Relaxed structures: Ta8Co2AlGa

Biaxial strain was applied to Ta8Co2AlGa in the (001) plane. Positive strain is tensile. The atoms and the rest of the lattice relaxed, so that the only stress is the imposed one.

Ta8Co2AlGa (P422), relaxed in r2SCAN:
{"group": "P422", "cell": {"a": 6.239, "c": 5.008}, "sites": [["Al", "1c", 0.5, 0.5, 0], ["Co", "1a", 0, 0, 0], ["Co", "1b", 0, 0, 0.5], ["Ga", "1d", 0.5, 0.5, 0.5], ["Ta", "8p", 0.1448, 0.329, 0.7498]]}

Ta8Co2AlGa (P422), relaxed in PBEsol:
{"group": "P422", "cell": {"a": 6.209, "c": 4.976}, "sites": [["Al", "1c", 0.5, 0.5, 0], ["Co", "1a", 0, 0, 0], ["Co", "1b", 0, 0, 0.5], ["Ga", "1d", 0.5, 0.5, 0.5], ["Ta", "8p", 0.1446, 0.3294, 0.7497]]}

Ta8Co2AlGa (P422), relaxed in HSE06:
{"group": "P422", "cell": {"a": 6.231, "c": 5.023}, "sites": [["Al", "1c", 0.5, 0.5, 0], ["Co", "1a", 0, 0, 0], ["Co", "1b", 0, 0, 0.5], ["Ga", "1d", 0.5, 0.5, 0.5], ["Ta", "8p", 0.1437, 0.3279, 0.75]]}

Ta8Co2AlGa (P422), relaxed in HISS:
{"group": "P422", "cell": {"a": 6.213, "c": 5.017}, "sites": [["Al", "1c", 0.5, 0.5, 0], ["Co", "1a", 0, 0, 0], ["Co", "1b", 0, 0, 0.5], ["Ga", "1d", 0.5, 0.5, 0.5], ["Ta", "8p", 0.1438, 0.3275, 0.7501]]}

Ta8Co2AlGa (P422), -1% biaxial strain in the (001) plane, relaxed in r2SCAN:
{"group": "P422", "cell": {"a": 6.176, "c": 5.038}, "sites": [["Al", "1c", 0.5, 0.5, 0], ["Co", "1a", 0, 0, 0], ["Co", "1b", 0, 0, 0.5], ["Ga", "1d", 0.5, 0.5, 0.5], ["Ta", "8p", 0.1454, 0.3295, 0.7499]]}

Ta8Co2AlGa (P422), -1% biaxial strain in the (001) plane, relaxed in PBEsol:
{"group": "P422", "cell": {"a": 6.147, "c": 5.009}, "sites": [["Al", "1c", 0.5, 0.5, 0], ["Co", "1a", 0, 0, 0], ["Co", "1b", 0, 0, 0.5], ["Ga", "1d", 0.5, 0.5, 0.5], ["Ta", "8p", 0.1452, 0.3299, 0.7498]]}

Ta8Co2AlGa (P422), -1% biaxial strain in the (001) plane, relaxed in HSE06:
{"group": "P422", "cell": {"a": 6.169, "c": 5.051}, "sites": [["Al", "1c", 0.5, 0.5, 0], ["Co", "1a", 0, 0, 0], ["Co", "1b", 0, 0, 0.5], ["Ga", "1d", 0.5, 0.5, 0.5], ["Ta", "8p", 0.1444, 0.3283, 0.7501]]}

Ta8Co2AlGa (P422), -1% biaxial strain in the (001) plane, relaxed in HISS:
{"group": "P422", "cell": {"a": 6.152, "c": 5.044}, "sites": [["Al", "1c", 0.5, 0.5, 0], ["Co", "1a", 0, 0, 0], ["Co", "1b", 0, 0, 0.5], ["Ga", "1d", 0.5, 0.5, 0.5], ["Ta", "8p", 0.1446, 0.3279, 0.7502]]}

Ta8Co2AlGa (P422), -2% biaxial strain in the (001) plane, relaxed in r2SCAN:
{"group": "P422", "cell": {"a": 6.114, "c": 5.071}, "sites": [["Al", "1c", 0.5, 0.5, 0], ["Co", "1a", 0, 0, 0], ["Co", "1b", 0, 0, 0.5], ["Ga", "1d", 0.5, 0.5, 0.5], ["Ta", "8p", 0.146, 0.33, 0.7499]]}

Ta8Co2AlGa (P422), -2% biaxial strain in the (001) plane, relaxed in PBEsol:
{"group": "P422", "cell": {"a": 6.085, "c": 5.043}, "sites": [["Al", "1c", 0.5, 0.5, 0], ["Co", "1a", 0, 0, 0], ["Co", "1b", 0, 0, 0.5], ["Ga", "1d", 0.5, 0.5, 0.5], ["Ta", "8p", 0.1458, 0.3304, 0.7498]]}

Ta8Co2AlGa (P422), -2% biaxial strain in the (001) plane, relaxed in HSE06:
{"group": "P422", "cell": {"a": 6.106, "c": 5.082}, "sites": [["Al", "1c", 0.5, 0.5, 0], ["Co", "1a", 0, 0, 0], ["Co", "1b", 0, 0, 0.5], ["Ga", "1d", 0.5, 0.5, 0.5], ["Ta", "8p", 0.1451, 0.3288, 0.7501]]}

Ta8Co2AlGa (P422), -2% biaxial strain in the (001) plane, relaxed in HISS:
{"group": "P422", "cell": {"a": 6.09, "c": 5.074}, "sites": [["Al", "1c", 0.5, 0.5, 0], ["Co", "1a", 0, 0, 0], ["Co", "1b", 0, 0, 0.5], ["Ga", "1d", 0.5, 0.5, 0.5], ["Ta", "8p", 0.1453, 0.3283, 0.7502]]}

Ta8Co2AlGa (P422), -3% biaxial strain in the (001) plane, relaxed in r2SCAN:
{"group": "P422", "cell": {"a": 6.051, "c": 5.106}, "sites": [["Al", "1c", 0.5, 0.5, 0], ["Co", "1a", 0, 0, 0], ["Co", "1b", 0, 0, 0.5], ["Ga", "1d", 0.5, 0.5, 0.5], ["Ta", "8p", 0.1465, 0.3304, 0.75]]}

Ta8Co2AlGa (P422), -3% biaxial strain in the (001) plane, relaxed in PBEsol:
{"group": "P422", "cell": {"a": 6.023, "c": 5.081}, "sites": [["Al", "1c", 0.5, 0.5, 0], ["Co", "1a", 0, 0, 0], ["Co", "1b", 0, 0, 0.5], ["Ga", "1d", 0.5, 0.5, 0.5], ["Ta", "8p", 0.1463, 0.3309, 0.7498]]}

Ta8Co2AlGa (P422), -3% biaxial strain in the (001) plane, relaxed in HSE06:
{"group": "P422", "cell": {"a": 6.044, "c": 5.116}, "sites": [["Al", "1c", 0.5, 0.5, 0], ["Co", "1a", 0, 0, 0], ["Co", "1b", 0, 0, 0.5], ["Ga", "1d", 0.5, 0.5, 0.5], ["Ta", "8p", 0.1458, 0.3292, 0.7501]]}

Ta8Co2AlGa (P422), -3% biaxial strain in the (001) plane, relaxed in HISS:
{"group": "P422", "cell": {"a": 6.027, "c": 5.107}, "sites": [["Al", "1c", 0.5, 0.5, 0], ["Co", "1a", 0, 0, 0], ["Co", "1b", 0, 0, 0.5], ["Ga", "1d", 0.5, 0.5, 0.5], ["Ta", "8p", 0.1461, 0.3287, 0.7502]]}

Ta8Co2AlGa (P422), -3% biaxial strain in the (001) plane, other dimensions held, relaxed in r2SCAN:
{"group": "P422", "cell": {"a": 6.051, "c": 5.008}, "sites": [["Al", "1c", 0.5, 0.5, 0], ["Co", "1a", 0, 0, 0], ["Co", "1b", 0, 0, 0.5], ["Ga", "1d", 0.5, 0.5, 0.5], ["Ta", "8p", 0.1466, 0.331, 0.75]]}

Ta8Co2AlGa (P422), -3% biaxial strain in the (001) plane, other dimensions held, relaxed in PBEsol:
{"group": "P422", "cell": {"a": 6.023, "c": 4.976}, "sites": [["Al", "1c", 0.5, 0.5, 0], ["Co", "1a", 0, 0, 0], ["Co", "1b", 0, 0, 0.5], ["Ga", "1d", 0.5, 0.5, 0.5], ["Ta", "8p", 0.1464, 0.3315, 0.7498]]}

Ta8Co2AlGa (P422), -3% biaxial strain in the (001) plane, other dimensions held, relaxed in HSE06:
{"group": "P422", "cell": {"a": 6.044, "c": 5.022}, "sites": [["Al", "1c", 0.5, 0.5, 0], ["Co", "1a", 0, 0, 0], ["Co", "1b", 0, 0, 0.5], ["Ga", "1d", 0.5, 0.5, 0.5], ["Ta", "8p", 0.1459, 0.3298, 0.7501]]}

Ta8Co2AlGa (P422), -3% biaxial strain in the (001) plane, other dimensions held, relaxed in HISS:
{"group": "P422", "cell": {"a": 6.027, "c": 5.016}, "sites": [["Al", "1c", 0.5, 0.5, 0], ["Co", "1a", 0, 0, 0], ["Co", "1b", 0, 0, 0.5], ["Ga", "1d", 0.5, 0.5, 0.5], ["Ta", "8p", 0.146, 0.3293, 0.7502]]}
